Relaxed surfaces of PbWO4 (I41/a)

Miller indices refer to the conventional cell with roughly a = 5.5 Å, c = 12.1 Å. A slab's termination, or an adsorbate's site, needn't be the most stable one. Unless it was free, the lattice is the bulk crystal's, which may come from another functional.

A (001) slab with CO added as an adsorbate (1 C, 17 O, 4 Pb and 4 W atoms), relaxed in r2SCAN with the first 8 atoms held:
26
Lattice="5.4814 0 0 0 5.4814 0 0 0 25.7418" pbc="T T F"
O 0.844 0.258 6.253
O 4.627 2.506 6.251
Pb 2.731 4.125 7.203
W 5.475 1.383 7.284
O 4.202 0.443 8.215
O 1.27 2.318 8.215
O 4.149 3.279 9.062
O 1.328 4.958 9.062
W 5.479 4.115 9.973
Pb 2.74 1.375 10.105
O 0.71 2.881 11.02
O 4.746 5.341 11.017
O 3.441 2.892 12.244
O 1.99 5.343 12.163
Pb 0.034 1.342 13.108
W 2.713 4.142 13.257
O 1.443 3.219 14.175
O 4.107 4.885 14.157
O 1.61 0.351 14.842
O 4.128 2.187 15.19
W 2.766 1.221 15.954
Pb 0.006 3.966 16.043
O 3.483 0.021 17.006
O 1.788 2.272 16.958
C 4.435 2.562 18.708
O 4.223 2.24 19.765

A (001) slab with H2O added as an adsorbate (2 H, 17 O, 4 Pb and 4 W atoms), relaxed in r2SCAN with the first 8 atoms held:
27
Lattice="5.4814 0 0 0 5.4814 0 0 0 25.7418" pbc="T T F"
O 0.844 0.258 6.253
O 4.627 2.506 6.251
Pb 2.731 4.125 7.203
W 5.475 1.383 7.284
O 4.202 0.443 8.215
O 1.27 2.318 8.215
O 4.149 3.279 9.062
O 1.328 4.958 9.062
W 0 4.115 9.972
Pb 2.74 1.378 10.099
O 0.728 2.894 11.03
O 4.751 5.333 11.031
O 2.016 5.398 12.14
O 3.471 2.806 12.158
Pb 5.469 1.376 13.13
W 2.732 4.108 13.13
O 1.39 3.437 14.098
O 4.024 4.892 14.106
O 3.903 2.201 15.031
O 1.413 0.847 15.303
Pb 5.257 3.999 16.094
W 2.801 1.428 16.247
O 3.444 5.432 16.935
O 1.557 2.428 17.376
O 4.009 2.542 17.636
H 4.691 1.994 18.041
H 2.111 2.894 18.021

A (001) slab with H2O added as an adsorbate (2 H, 17 O, 4 Pb and 4 W atoms), relaxed in r2SCAN with the first 8 atoms held:
27
Lattice="5.4814 0 0 0 5.4814 0 0 0 25.7418" pbc="T T F"
O 0.844 0.258 6.253
O 4.627 2.506 6.251
Pb 2.731 4.125 7.203
W 5.475 1.383 7.284
O 4.202 0.443 8.215
O 1.27 2.318 8.215
O 4.149 3.279 9.062
O 1.328 4.958 9.062
W 5.479 4.117 9.972
Pb 2.74 1.376 10.107
O 0.716 2.886 11.02
O 4.745 5.343 11.016
O 3.462 2.893 12.221
O 1.98 5.349 12.171
Pb 0.028 1.353 13.102
W 2.722 4.135 13.239
O 1.463 3.234 14.178
O 4.075 4.908 14.162
O 1.571 0.416 14.89
O 4.109 2.213 15.156
W 2.755 1.275 15.952
Pb 5.447 3.978 16.105
O 3.491 0.085 17.014
O 1.827 2.354 16.995
H 3.4 2.969 18.215
O 4.364 2.876 18.283
H 4.51 1.934 18.432

A (001) slab (16 O, 4 Pb and 4 W atoms), relaxed in r2SCAN with the first 8 atoms held:
24
Lattice="5.4814 0 0 0 5.4814 0 0 0 25.7418" pbc="T T F"
O 0.844 0.258 6.253
O 4.627 2.506 6.251
Pb 2.731 4.125 7.203
W 5.475 1.383 7.284
O 4.202 0.443 8.215
O 1.27 2.318 8.215
O 4.149 3.279 9.062
O 1.328 4.958 9.062
W 5.479 4.115 9.972
Pb 2.739 1.375 10.106
O 0.71 2.882 11.02
O 4.747 5.34 11.017
O 2 5.336 12.169
O 3.441 2.888 12.253
Pb 0.031 1.34 13.114
W 2.716 4.138 13.266
O 1.438 3.212 14.177
O 4.112 4.883 14.161
O 1.597 0.329 14.848
O 4.13 2.188 15.182
W 2.77 1.218 15.944
Pb 0.038 3.981 16.031
O 1.8 2.276 16.944
O 3.492 0.025 16.991
